Relaxed surfaces of Ni26Bi15S16 (Pm)

Miller indices refer to the conventional cell with roughly a = 11.0 Å, b = 16.1 Å, c = 8.0 Å, beta = 133.7°. A slab's termination, or an adsorbate's site, needn't be the most stable one. Unless it was free, the lattice is the bulk crystal's, which may come from another functional.

A (001) slab (30 Bi, 52 Ni and 32 S atoms), relaxed in RPBE with the first 41 atoms held:
114
Lattice="11.1181 0 0 0 16.5938 0 0 0 23.9544" pbc="T T F"
Ni 1.186 0 9.807
Bi 9.599 4.134 10.271
Bi 4.078 8.297 10.267
Bi 9.599 12.459 10.271
Ni 1.308 4.156 10.355
Bi 9.668 8.297 10.411
Ni 1.308 12.438 10.355
Bi 4.065 0 10.516
Ni 6.849 0 10.494
Bi 4.103 4.128 10.47
Bi 4.103 12.466 10.47
S 6.918 2.182 10.601
S 1.295 6.332 10.645
Ni 6.85 8.297 10.623
S 1.295 10.262 10.645
S 6.918 14.412 10.601
S 1.146 1.964 10.723
S 6.863 6.106 10.661
S 6.863 10.488 10.661
S 1.146 14.629 10.723
S 4.169 1.897 13.232
S 4.169 14.696 13.232
Bi 7.018 0 13.257
S 9.63 2.115 13.307
S 9.704 6.109 13.262
S 4.133 6.314 13.259
Ni 9.701 8.297 13.262
S 4.133 10.28 13.259
S 9.704 10.485 13.262
S 9.63 14.479 13.307
Ni 4.133 4.123 13.434
Ni 4.133 12.47 13.434
Bi 1.295 4.146 13.46
Bi 6.889 8.297 13.494
Bi 1.295 12.448 13.46
Bi 6.973 4.165 13.562
Bi 6.973 12.429 13.562
Bi 1.382 0 13.696
Bi 1.344 8.297 13.671
Ni 9.707 0 13.886
Ni 4.191 0 14.391
S 9.642 1.98 7.15
S 4.082 6.143 7.228
S 9.637 6.274 7.202
S 9.637 10.32 7.202
S 4.082 10.45 7.228
S 9.642 14.613 7.15
Bi 1.271 0 7.269
S 4.012 2.12 7.292
S 4.012 14.474 7.292
Bi 6.793 4.156 7.483
Bi 6.793 12.438 7.483
Bi 1.349 4.17 7.568
Bi 1.251 8.297 7.551
Ni 4.075 8.297 7.613
Bi 1.349 12.424 7.568
Bi 6.872 0 7.675
Ni 9.641 4.145 7.661
Bi 6.839 8.297 7.68
Ni 9.641 12.449 7.661
Ni 4.026 0 7.872
Ni 9.653 0 8.126
Ni 8.18 2.205 8.8
Ni 11.067 2.169 8.839
Ni 8.18 14.389 8.8
Ni 11.067 14.425 8.839
Ni 2.676 6.248 8.943
Ni 8.216 6.194 8.917
Ni 2.676 10.345 8.943
Ni 8.216 10.4 8.917
Ni 5.421 2.179 8.981
Ni 5.458 6.082 8.968
Ni 11.01 6.316 8.952
Ni 11.01 10.277 8.952
Ni 5.458 10.512 8.968
Ni 5.421 14.415 8.981
Ni 2.661 2.114 9.055
Ni 2.661 14.48 9.055
Ni 2.692 2.212 14.845
Ni 2.692 14.382 14.845
Ni 5.573 2.201 14.9
Ni 5.541 6.309 14.94
Ni 5.541 10.285 14.94
Ni 5.573 14.393 14.9
Ni 11.047 2.164 14.986
Ni 11.096 6.111 14.982
Ni 2.757 6.226 14.973
Ni 8.337 6.199 14.995
Ni 2.757 10.368 14.973
Ni 8.337 10.395 14.995
Ni 11.096 10.483 14.982
Ni 11.047 14.43 14.986
Ni 8.322 2.087 15.098
Ni 8.322 14.507 15.098
Ni 6.783 0 15.854
Ni 6.949 4.122 16.185
Ni 6.949 12.472 16.185
Ni 1.393 0 16.316
Bi 4.096 4.114 16.284
Ni 1.344 8.297 16.31
Bi 4.168 8.297 16.338
Bi 9.689 8.297 16.262
Bi 4.096 12.48 16.284
Bi 9.741 4.14 16.406
Bi 9.741 12.454 16.406
Bi 9.761 0 16.542
S 1.425 2.143 16.654
S 1.37 6.143 16.704
S 6.906 6.247 16.688
S 6.906 10.347 16.688
S 1.37 10.451 16.704
S 1.425 14.451 16.654
S 6.79 1.982 16.755
S 6.79 14.611 16.755

A (001) slab (30 Bi, 52 Ni and 32 S atoms), relaxed in RPBE with the first 66 atoms held:
114
Lattice="11.1181 0 0 0 16.5938 0 0 0 23.9544" pbc="T T F"
S 6.79 1.982 5.949
S 6.79 14.611 5.949
S 1.425 2.143 6.05
S 1.37 6.143 6.001
S 6.906 6.247 6.016
S 6.906 10.347 6.016
S 1.37 10.451 6.001
S 1.425 14.451 6.05
Bi 9.761 0 6.162
Bi 9.741 4.14 6.298
Bi 9.741 12.454 6.298
Ni 1.393 0 6.388
Bi 4.096 4.114 6.42
Ni 1.344 8.297 6.395
Bi 4.168 8.297 6.367
Bi 9.689 8.297 6.443
Bi 4.096 12.48 6.42
Ni 6.949 4.122 6.52
Ni 6.949 12.472 6.52
Ni 6.783 0 6.851
Ni 8.322 2.087 7.606
Ni 8.322 14.507 7.606
Ni 11.047 2.164 7.718
Ni 11.096 6.111 7.723
Ni 2.757 6.226 7.732
Ni 8.337 6.199 7.709
Ni 2.757 10.368 7.732
Ni 8.337 10.395 7.709
Ni 11.096 10.483 7.723
Ni 11.047 14.43 7.718
Ni 5.573 2.201 7.805
Ni 5.541 6.309 7.764
Ni 5.541 10.285 7.764
Ni 5.573 14.393 7.805
Ni 2.692 2.212 7.859
Ni 2.692 14.382 7.859
Ni 4.191 0 8.314
Ni 9.707 0 8.819
Bi 1.382 0 9.008
Bi 1.344 8.297 9.033
Bi 6.973 4.165 9.142
Bi 6.973 12.429 9.142
Bi 1.295 4.146 9.244
Bi 6.889 8.297 9.21
Bi 1.295 12.448 9.244
Ni 4.133 4.123 9.27
Ni 4.133 12.47 9.27
Bi 7.018 0 9.447
S 9.63 2.115 9.397
S 9.704 6.109 9.442
S 4.133 6.314 9.446
Ni 9.701 8.297 9.442
S 4.133 10.28 9.446
S 9.704 10.485 9.442
S 9.63 14.479 9.397
S 4.169 1.897 9.473
S 4.169 14.696 9.473
S 1.146 1.964 11.982
S 6.863 6.106 12.043
S 6.863 10.488 12.043
S 1.146 14.629 11.982
S 6.918 2.182 12.104
S 1.295 6.332 12.059
Ni 6.85 8.297 12.081
S 1.295 10.262 12.059
S 6.918 14.412 12.104
Bi 4.04 0 12.254
Ni 6.793 0 12.314
Bi 4.092 4.131 12.252
Bi 9.599 4.097 12.316
Bi 4.086 8.297 12.264
Bi 9.684 8.297 12.295
Bi 4.092 12.462 12.252
Bi 9.599 12.497 12.316
Ni 1.283 4.161 12.428
Ni 1.283 12.433 12.428
Ni 1.185 0 12.919
Ni 2.661 2.124 13.656
Ni 5.426 2.169 13.726
Ni 5.451 6.111 13.727
Ni 2.686 6.269 13.748
Ni 11.006 6.289 13.738
Ni 2.686 10.325 13.748
Ni 11.006 10.304 13.738
Ni 5.451 10.483 13.727
Ni 5.426 14.425 13.726
Ni 2.661 14.47 13.656
Ni 8.227 6.175 13.763
Ni 8.227 10.419 13.763
Ni 8.184 2.194 13.89
Ni 11.068 2.178 13.858
Ni 8.184 14.4 13.89
Ni 11.068 14.416 13.858
Ni 9.684 0 14.581
Ni 4.019 0 14.898
Ni 9.646 4.143 14.95
Ni 4.093 8.297 14.923
Ni 9.646 12.451 14.95
Bi 6.858 8.297 15.008
Bi 6.88 0 15.072
Bi 1.242 8.297 15.123
Bi 1.349 4.18 15.164
Bi 6.791 4.165 15.194
Bi 1.349 12.414 15.164
Bi 6.791 12.429 15.194
S 4.018 2.133 15.42
S 4.018 14.461 15.42
Bi 1.265 0 15.456
S 9.639 1.992 15.542
S 4.083 6.175 15.464
S 9.634 6.254 15.483
S 9.634 10.339 15.483
S 4.083 10.418 15.464
S 9.639 14.602 15.542

A (001) slab with H added as an adsorbate (30 Bi, 1 H, 52 Ni and 32 S atoms), relaxed in RPBE with the first 67 atoms held:
115
Lattice="11.1181 0 0 0 16.5938 0 0 0 23.9544" pbc="T T F"
S 9.642 1.98 5.9
S 9.642 14.613 5.9
Bi 1.271 0 6.019
S 4.012 2.12 6.042
S 4.082 6.143 5.978
S 9.637 6.274 5.952
S 9.637 10.32 5.952
S 4.082 10.45 5.978
S 4.012 14.474 6.042
Bi 6.793 4.156 6.233
Bi 6.793 12.438 6.233
Bi 1.349 4.17 6.318
Bi 1.251 8.297 6.301
Bi 1.349 12.424 6.318
Bi 6.872 0 6.425
Ni 9.641 4.145 6.411
Ni 4.075 8.297 6.363
Bi 6.839 8.297 6.43
Ni 9.641 12.449 6.411
Ni 4.026 0 6.622
Ni 9.653 0 6.876
Ni 8.18 2.205 7.55
Ni 11.067 2.169 7.589
Ni 8.18 14.389 7.55
Ni 11.067 14.425 7.589
Ni 5.421 2.179 7.731
Ni 5.458 6.082 7.718
Ni 2.676 6.248 7.693
Ni 8.216 6.194 7.667
Ni 11.01 6.316 7.702
Ni 2.676 10.345 7.693
Ni 11.01 10.277 7.702
Ni 8.216 10.4 7.667
Ni 5.458 10.512 7.718
Ni 5.421 14.415 7.731
Ni 2.661 2.114 7.805
Ni 2.661 14.48 7.805
Ni 1.186 0 8.557
Bi 9.599 4.134 9.021
Bi 4.078 8.297 9.017
Bi 9.599 12.459 9.021
Ni 1.308 4.156 9.105
Ni 1.308 12.438 9.105
Ni 6.849 0 9.244
Bi 4.103 4.128 9.22
Bi 9.668 8.297 9.161
Bi 4.103 12.466 9.22
Bi 4.065 0 9.266
S 6.918 2.182 9.351
S 6.863 6.106 9.411
S 1.295 6.332 9.395
Ni 6.85 8.297 9.373
S 1.295 10.262 9.395
S 6.863 10.488 9.411
S 6.918 14.412 9.351
S 1.146 1.964 9.473
S 1.146 14.629 9.473
Bi 7.018 0 12.007
S 4.169 1.897 11.982
S 9.704 6.109 12.012
S 4.133 6.314 12.009
Ni 9.701 8.297 12.012
S 4.133 10.28 12.009
S 9.704 10.485 12.012
S 4.169 14.696 11.982
S 9.63 2.115 12.057
S 9.63 14.479 12.057
Bi 6.982 4.127 12.201
Bi 1.344 8.296 12.232
Bi 6.875 8.298 12.244
Bi 6.98 12.466 12.203
Bi 1.331 -0.001 12.299
Bi 1.296 4.149 12.274
Ni 4.182 4.127 12.258
Bi 1.296 12.444 12.274
Ni 4.18 12.466 12.259
Ni 9.668 0 12.709
Ni 4.182 0.002 13.214
Ni 2.687 2.196 13.592
Ni 5.587 2.237 13.628
Ni 2.687 14.396 13.592
Ni 5.583 14.353 13.631
Ni 11.06 2.148 13.732
Ni 8.33 6.182 13.726
Ni 11.101 6.152 13.723
Ni 2.755 6.258 13.715
Ni 5.543 6.282 13.684
Ni 2.754 10.334 13.715
Ni 5.541 10.309 13.685
Ni 8.33 10.411 13.726
Ni 11.101 10.438 13.723
Ni 11.059 14.443 13.733
Ni 8.347 2.048 13.856
Ni 8.347 14.543 13.855
Ni 6.379 0 14.649
H 4.762 16.558 14.715
Ni 6.949 4.108 14.848
Ni 6.948 12.484 14.85
Ni 1.444 0 14.928
Ni 1.327 8.295 14.885
Bi 4.087 4.138 15.046
Bi 9.67 8.296 15.001
Bi 4.086 12.452 15.048
Bi 9.764 4.153 15.134
Bi 4.176 8.295 15.075
Bi 9.765 12.437 15.133
Bi 9.884 -0.001 15.331
S 1.44 2.124 15.395
S 1.371 6.179 15.442
S 6.912 6.212 15.424
S 1.371 10.41 15.443
S 6.913 10.379 15.425
S 1.441 14.469 15.395
S 6.845 1.988 15.486
S 6.846 14.603 15.486

A (001) slab with H added as an adsorbate (30 Bi, 1 H, 52 Ni and 32 S atoms), relaxed in RPBE with the first 66 atoms held:
115
Lattice="11.1181 0 0 0 16.5938 0 0 0 23.9544" pbc="T T F"
S 6.79 1.982 5.949
S 6.79 14.611 5.949
S 1.425 2.143 6.05
S 1.37 6.143 6.001
S 6.906 6.247 6.016
S 6.906 10.347 6.016
S 1.37 10.451 6.001
S 1.425 14.451 6.05
Bi 9.761 0 6.162
Bi 9.741 4.14 6.298
Bi 9.741 12.454 6.298
Ni 1.393 0 6.388
Bi 4.096 4.114 6.42
Ni 1.344 8.297 6.395
Bi 4.168 8.297 6.367
Bi 9.689 8.297 6.443
Bi 4.096 12.48 6.42
Ni 6.949 4.122 6.52
Ni 6.949 12.472 6.52
Ni 6.783 0 6.851
Ni 8.322 2.087 7.606
Ni 8.322 14.507 7.606
Ni 11.047 2.164 7.718
Ni 11.096 6.111 7.723
Ni 2.757 6.226 7.732
Ni 8.337 6.199 7.709
Ni 2.757 10.368 7.732
Ni 8.337 10.395 7.709
Ni 11.096 10.483 7.723
Ni 11.047 14.43 7.718
Ni 5.573 2.201 7.805
Ni 5.541 6.309 7.764
Ni 5.541 10.285 7.764
Ni 5.573 14.393 7.805
Ni 2.692 2.212 7.859
Ni 2.692 14.382 7.859
Ni 4.191 0 8.314
Ni 9.707 0 8.819
Bi 1.382 0 9.008
Bi 1.344 8.297 9.033
Bi 6.973 4.165 9.142
Bi 6.973 12.429 9.142
Bi 1.295 4.146 9.244
Bi 6.889 8.297 9.21
Bi 1.295 12.448 9.244
Ni 4.133 4.123 9.27
Ni 4.133 12.47 9.27
Bi 7.018 0 9.447
S 9.63 2.115 9.397
S 9.704 6.109 9.442
S 4.133 6.314 9.446
Ni 9.701 8.297 9.442
S 4.133 10.28 9.446
S 9.704 10.485 9.442
S 9.63 14.479 9.397
S 4.169 1.897 9.473
S 4.169 14.696 9.473
S 1.146 1.964 11.982
S 6.863 6.106 12.043
S 6.863 10.488 12.043
S 1.146 14.629 11.982
S 6.918 2.182 12.104
S 1.295 6.332 12.059
Ni 6.85 8.297 12.081
S 1.295 10.262 12.059
S 6.918 14.412 12.104
Bi 4.102 16.586 12.242
Ni 6.811 0 12.31
Bi 4.075 4.12 12.262
Bi 9.553 4.141 12.302
Bi 4.083 8.286 12.258
Bi 9.681 8.291 12.29
Bi 4.078 12.453 12.258
Bi 9.571 12.457 12.317
Ni 1.247 4.15 12.399
Ni 1.256 12.436 12.425
Ni 0.816 16.587 12.935
H 10.36 0.51 13.158
Ni 2.618 2.04 13.669
Ni 5.405 2.161 13.72
Ni 5.438 6.112 13.72
Ni 10.997 6.283 13.734
Ni 11.006 10.289 13.74
Ni 5.443 10.466 13.721
Ni 5.412 14.411 13.719
Ni 2.639 14.539 13.661
Ni 10.944 2.186 13.775
Ni 2.675 6.244 13.755
Ni 8.22 6.178 13.774
Ni 2.682 10.321 13.751
Ni 8.222 10.395 13.769
Ni 11.039 14.333 13.846
Ni 8.151 2.184 13.911
Ni 8.171 14.388 13.898
Ni 9.698 16.577 14.531
Ni 9.63 4.136 14.949
Ni 4.089 8.283 14.915
Ni 4.065 16.581 14.878
Bi 6.855 8.289 15.025
Ni 9.625 12.431 14.962
Bi 1.311 4.148 15.137
Bi 1.243 8.282 15.13
Bi 6.878 16.581 15.086
Bi 6.768 4.162 15.184
Bi 1.324 12.39 15.167
Bi 6.78 12.414 15.186
S 3.995 2.112 15.417
S 4.012 14.453 15.419
Bi 1.379 16.499 15.447
S 4.075 6.164 15.464
S 9.633 6.248 15.487
S 9.633 10.318 15.487
S 4.08 10.402 15.464
S 9.614 1.998 15.57
S 9.636 14.588 15.554

A (001) slab with H added as an adsorbate (30 Bi, 1 H, 52 Ni and 32 S atoms), relaxed in RPBE with the first 67 atoms held:
115
Lattice="11.1181 0 0 0 16.5938 0 0 0 23.9544" pbc="T T F"
S 9.642 1.98 5.9
S 9.642 14.613 5.9
Bi 1.271 0 6.019
S 4.012 2.12 6.042
S 4.082 6.143 5.978
S 9.637 6.274 5.952
S 9.637 10.32 5.952
S 4.082 10.45 5.978
S 4.012 14.474 6.042
Bi 6.793 4.156 6.233
Bi 6.793 12.438 6.233
Bi 1.349 4.17 6.318
Bi 1.251 8.297 6.301
Bi 1.349 12.424 6.318
Bi 6.872 0 6.425
Ni 9.641 4.145 6.411
Ni 4.075 8.297 6.363
Bi 6.839 8.297 6.43
Ni 9.641 12.449 6.411
Ni 4.026 0 6.622
Ni 9.653 0 6.876
Ni 8.18 2.205 7.55
Ni 11.067 2.169 7.589
Ni 8.18 14.389 7.55
Ni 11.067 14.425 7.589
Ni 5.421 2.179 7.731
Ni 5.458 6.082 7.718
Ni 2.676 6.248 7.693
Ni 8.216 6.194 7.667
Ni 11.01 6.316 7.702
Ni 2.676 10.345 7.693
Ni 11.01 10.277 7.702
Ni 8.216 10.4 7.667
Ni 5.458 10.512 7.718
Ni 5.421 14.415 7.731
Ni 2.661 2.114 7.805
Ni 2.661 14.48 7.805
Ni 1.186 0 8.557
Bi 9.599 4.134 9.021
Bi 4.078 8.297 9.017
Bi 9.599 12.459 9.021
Ni 1.308 4.156 9.105
Ni 1.308 12.438 9.105
Ni 6.849 0 9.244
Bi 4.103 4.128 9.22
Bi 9.668 8.297 9.161
Bi 4.103 12.466 9.22
Bi 4.065 0 9.266
S 6.918 2.182 9.351
S 6.863 6.106 9.411
S 1.295 6.332 9.395
Ni 6.85 8.297 9.373
S 1.295 10.262 9.395
S 6.863 10.488 9.411
S 6.918 14.412 9.351
S 1.146 1.964 9.473
S 1.146 14.629 9.473
Bi 7.018 0 12.007
S 4.169 1.897 11.982
S 9.704 6.109 12.012
S 4.133 6.314 12.009
Ni 9.701 8.297 12.012
S 4.133 10.28 12.009
S 9.704 10.485 12.012
S 4.169 14.696 11.982
S 9.63 2.115 12.057
S 9.63 14.479 12.057
Bi 6.972 4.134 12.23
Bi 1.345 8.292 12.232
Bi 6.872 8.298 12.244
Ni 4.161 12.464 12.246
Bi 6.977 12.457 12.226
Bi 1.267 16.565 12.233
Bi 1.303 4.116 12.298
Ni 4.146 4.118 12.275
Bi 1.293 12.452 12.274
Ni 9.686 -0.001 12.708
Ni 4.152 16.585 13.219
Ni 5.606 2.191 13.622
Ni 2.68 14.409 13.596
Ni 5.593 14.388 13.634
Ni 11.046 2.106 13.739
Ni 2.749 2.161 13.69
Ni 11.112 6.141 13.718
Ni 8.332 6.201 13.723
Ni 2.756 6.261 13.717
Ni 5.54 6.283 13.681
Ni 2.75 10.329 13.711
Ni 5.537 10.308 13.682
Ni 8.331 10.396 13.725
Ni 11.105 10.446 13.721
Ni 8.334 2.101 13.844
Ni 8.331 14.492 13.841
Ni 11.049 14.492 13.753
H 3.37 0.542 14.524
Ni 6.889 16.592 14.635
Ni 1.779 0.051 14.837
Ni 6.958 4.125 14.874
Ni 1.332 8.297 14.886
Ni 6.96 12.464 14.872
Bi 9.678 8.297 15.005
Bi 4.08 12.476 15.032
Bi 4.107 4.15 15.059
Bi 9.761 4.156 15.126
Bi 4.177 8.297 15.079
Bi 9.755 12.435 15.128
Bi 9.752 16.582 15.326
S 1.363 2.139 15.428
S 1.376 6.183 15.443
S 6.912 6.237 15.423
S 1.374 10.413 15.442
S 6.906 10.355 15.423
S 1.442 14.554 15.396
S 6.808 2.001 15.491
S 6.795 14.591 15.492

A (001) slab with H added as an adsorbate (30 Bi, 1 H, 52 Ni and 32 S atoms), relaxed in RPBE with the first 66 atoms held:
115
Lattice="11.1181 0 0 0 16.5938 0 0 0 23.9544" pbc="T T F"
S 6.79 1.982 5.949
S 6.79 14.611 5.949
S 1.425 2.143 6.05
S 1.37 6.143 6.001
S 6.906 6.247 6.016
S 6.906 10.347 6.016
S 1.37 10.451 6.001
S 1.425 14.451 6.05
Bi 9.761 0 6.162
Bi 9.741 4.14 6.298
Bi 9.741 12.454 6.298
Ni 1.393 0 6.388
Bi 4.096 4.114 6.42
Ni 1.344 8.297 6.395
Bi 4.168 8.297 6.367
Bi 9.689 8.297 6.443
Bi 4.096 12.48 6.42
Ni 6.949 4.122 6.52
Ni 6.949 12.472 6.52
Ni 6.783 0 6.851
Ni 8.322 2.087 7.606
Ni 8.322 14.507 7.606
Ni 11.047 2.164 7.718
Ni 11.096 6.111 7.723
Ni 2.757 6.226 7.732
Ni 8.337 6.199 7.709
Ni 2.757 10.368 7.732
Ni 8.337 10.395 7.709
Ni 11.096 10.483 7.723
Ni 11.047 14.43 7.718
Ni 5.573 2.201 7.805
Ni 5.541 6.309 7.764
Ni 5.541 10.285 7.764
Ni 5.573 14.393 7.805
Ni 2.692 2.212 7.859
Ni 2.692 14.382 7.859
Ni 4.191 0 8.314
Ni 9.707 0 8.819
Bi 1.382 0 9.008
Bi 1.344 8.297 9.033
Bi 6.973 4.165 9.142
Bi 6.973 12.429 9.142
Bi 1.295 4.146 9.244
Bi 6.889 8.297 9.21
Bi 1.295 12.448 9.244
Ni 4.133 4.123 9.27
Ni 4.133 12.47 9.27
Bi 7.018 0 9.447
S 9.63 2.115 9.397
S 9.704 6.109 9.442
S 4.133 6.314 9.446
Ni 9.701 8.297 9.442
S 4.133 10.28 9.446
S 9.704 10.485 9.442
S 9.63 14.479 9.397
S 4.169 1.897 9.473
S 4.169 14.696 9.473
S 1.146 1.964 11.982
S 6.863 6.106 12.043
S 6.863 10.488 12.043
S 1.146 14.629 11.982
S 6.918 2.182 12.104
S 1.295 6.332 12.059
Ni 6.85 8.297 12.081
S 1.295 10.262 12.059
S 6.918 14.412 12.104
Bi 4.085 8.295 12.24
Bi 4.034 16.586 12.232
Ni 6.793 -0.001 12.311
Bi 4.087 4.128 12.272
Bi 9.682 8.307 12.294
Bi 4.09 12.463 12.255
Bi 9.597 12.5 12.317
Bi 9.572 4.091 12.391
Ni 1.283 12.43 12.436
Ni 1.274 4.166 12.493
Ni 1.175 -0.001 12.917
Ni 2.655 2.11 13.666
Ni 5.431 2.15 13.732
Ni 5.448 6.128 13.726
Ni 2.689 6.268 13.748
Ni 11.007 6.296 13.741
Ni 2.691 10.323 13.746
Ni 11.009 10.315 13.741
Ni 5.449 10.469 13.722
Ni 5.424 14.431 13.726
Ni 2.66 14.481 13.662
Ni 8.228 6.163 13.77
Ni 8.229 10.421 13.761
Ni 8.19 2.213 13.9
Ni 11.058 2.197 13.858
Ni 8.177 14.396 13.884
Ni 11.077 14.404 13.853
Ni 9.677 16.575 14.445
Ni 4.096 8.294 14.892
Ni 4.001 16.59 14.867
Bi 6.872 8.295 15.011
Ni 9.64 12.464 14.953
Bi 6.876 -0.001 15.073
Bi 1.255 8.301 15.115
Bi 1.367 4.167 15.194
Bi 6.759 4.158 15.19
Ni 9.625 4.151 15.231
Bi 1.343 12.408 15.171
Bi 6.789 12.425 15.19
S 4.015 2.117 15.426
S 9.631 6.329 15.448
S 4.019 14.466 15.425
S 9.647 1.913 15.532
S 4.08 6.183 15.466
S 4.086 10.408 15.464
S 9.636 10.351 15.484
S 9.641 14.622 15.521
Bi 1.272 16.571 15.452
H 9.77 4.15 16.715

A (001) slab (30 Bi, 52 Ni and 32 S atoms), relaxed in RPBE with the first 67 atoms held:
114
Lattice="11.1181 0 0 0 16.5938 0 0 0 23.9544" pbc="T T F"
S 9.642 1.98 5.9
S 9.642 14.613 5.9
Bi 1.271 0 6.019
S 4.012 2.12 6.042
S 4.082 6.143 5.978
S 9.637 6.274 5.952
S 9.637 10.32 5.952
S 4.082 10.45 5.978
S 4.012 14.474 6.042
Bi 6.793 4.156 6.233
Bi 6.793 12.438 6.233
Bi 1.349 4.17 6.318
Bi 1.251 8.297 6.301
Bi 1.349 12.424 6.318
Bi 6.872 0 6.425
Ni 9.641 4.145 6.411
Ni 4.075 8.297 6.363
Bi 6.839 8.297 6.43
Ni 9.641 12.449 6.411
Ni 4.026 0 6.622
Ni 9.653 0 6.876
Ni 8.18 2.205 7.55
Ni 11.067 2.169 7.589
Ni 8.18 14.389 7.55
Ni 11.067 14.425 7.589
Ni 5.421 2.179 7.731
Ni 5.458 6.082 7.718
Ni 2.676 6.248 7.693
Ni 8.216 6.194 7.667
Ni 11.01 6.316 7.702
Ni 2.676 10.345 7.693
Ni 11.01 10.277 7.702
Ni 8.216 10.4 7.667
Ni 5.458 10.512 7.718
Ni 5.421 14.415 7.731
Ni 2.661 2.114 7.805
Ni 2.661 14.48 7.805
Ni 1.186 0 8.557
Bi 9.599 4.134 9.021
Bi 4.078 8.297 9.017
Bi 9.599 12.459 9.021
Ni 1.308 4.156 9.105
Ni 1.308 12.438 9.105
Ni 6.849 0 9.244
Bi 4.103 4.128 9.22
Bi 9.668 8.297 9.161
Bi 4.103 12.466 9.22
Bi 4.065 0 9.266
S 6.918 2.182 9.351
S 6.863 6.106 9.411
S 1.295 6.332 9.395
Ni 6.85 8.297 9.373
S 1.295 10.262 9.395
S 6.863 10.488 9.411
S 6.918 14.412 9.351
S 1.146 1.964 9.473
S 1.146 14.629 9.473
Bi 7.018 0 12.007
S 4.169 1.897 11.982
S 9.704 6.109 12.012
S 4.133 6.314 12.009
Ni 9.701 8.297 12.012
S 4.133 10.28 12.009
S 9.704 10.485 12.012
S 4.169 14.696 11.982
S 9.63 2.115 12.057
S 9.63 14.479 12.057
Bi 6.989 4.129 12.211
Bi 1.35 8.299 12.24
Bi 6.869 8.299 12.25
Bi 6.987 12.466 12.208
Bi 1.307 0.002 12.258
Bi 1.296 4.142 12.268
Ni 4.172 4.13 12.282
Bi 1.295 12.452 12.266
Ni 4.171 12.464 12.281
Ni 9.672 0 12.717
Ni 4.246 0 13.116
Ni 2.688 2.161 13.591
Ni 5.587 2.202 13.632
Ni 2.686 14.435 13.589
Ni 5.588 14.392 13.631
Ni 11.064 2.136 13.732
Ni 2.749 6.242 13.709
Ni 8.328 6.185 13.724
Ni 11.106 6.157 13.719
Ni 5.538 6.277 13.682
Ni 5.538 10.319 13.682
Ni 2.749 10.353 13.709
Ni 8.327 10.409 13.723
Ni 11.105 10.438 13.719
Ni 11.064 14.461 13.731
Ni 8.334 2.085 13.849
Ni 8.332 14.511 13.847
Ni 6.81 0 14.616
Ni 1.356 0.001 14.877
Ni 6.957 4.119 14.858
Ni 1.334 8.298 14.893
Ni 6.955 12.475 14.856
Bi 9.669 8.298 15.001
Bi 4.094 4.103 15.051
Bi 9.765 4.151 15.122
Bi 4.171 8.297 15.06
Bi 9.76 12.447 15.119
Bi 4.091 12.493 15.05
Bi 9.75 0.002 15.347
S 1.437 2.107 15.399
S 1.374 6.18 15.443
S 6.906 6.225 15.423
S 1.374 10.416 15.443
S 6.905 10.371 15.424
S 1.436 14.489 15.398
S 6.792 1.997 15.491
S 6.792 14.598 15.491
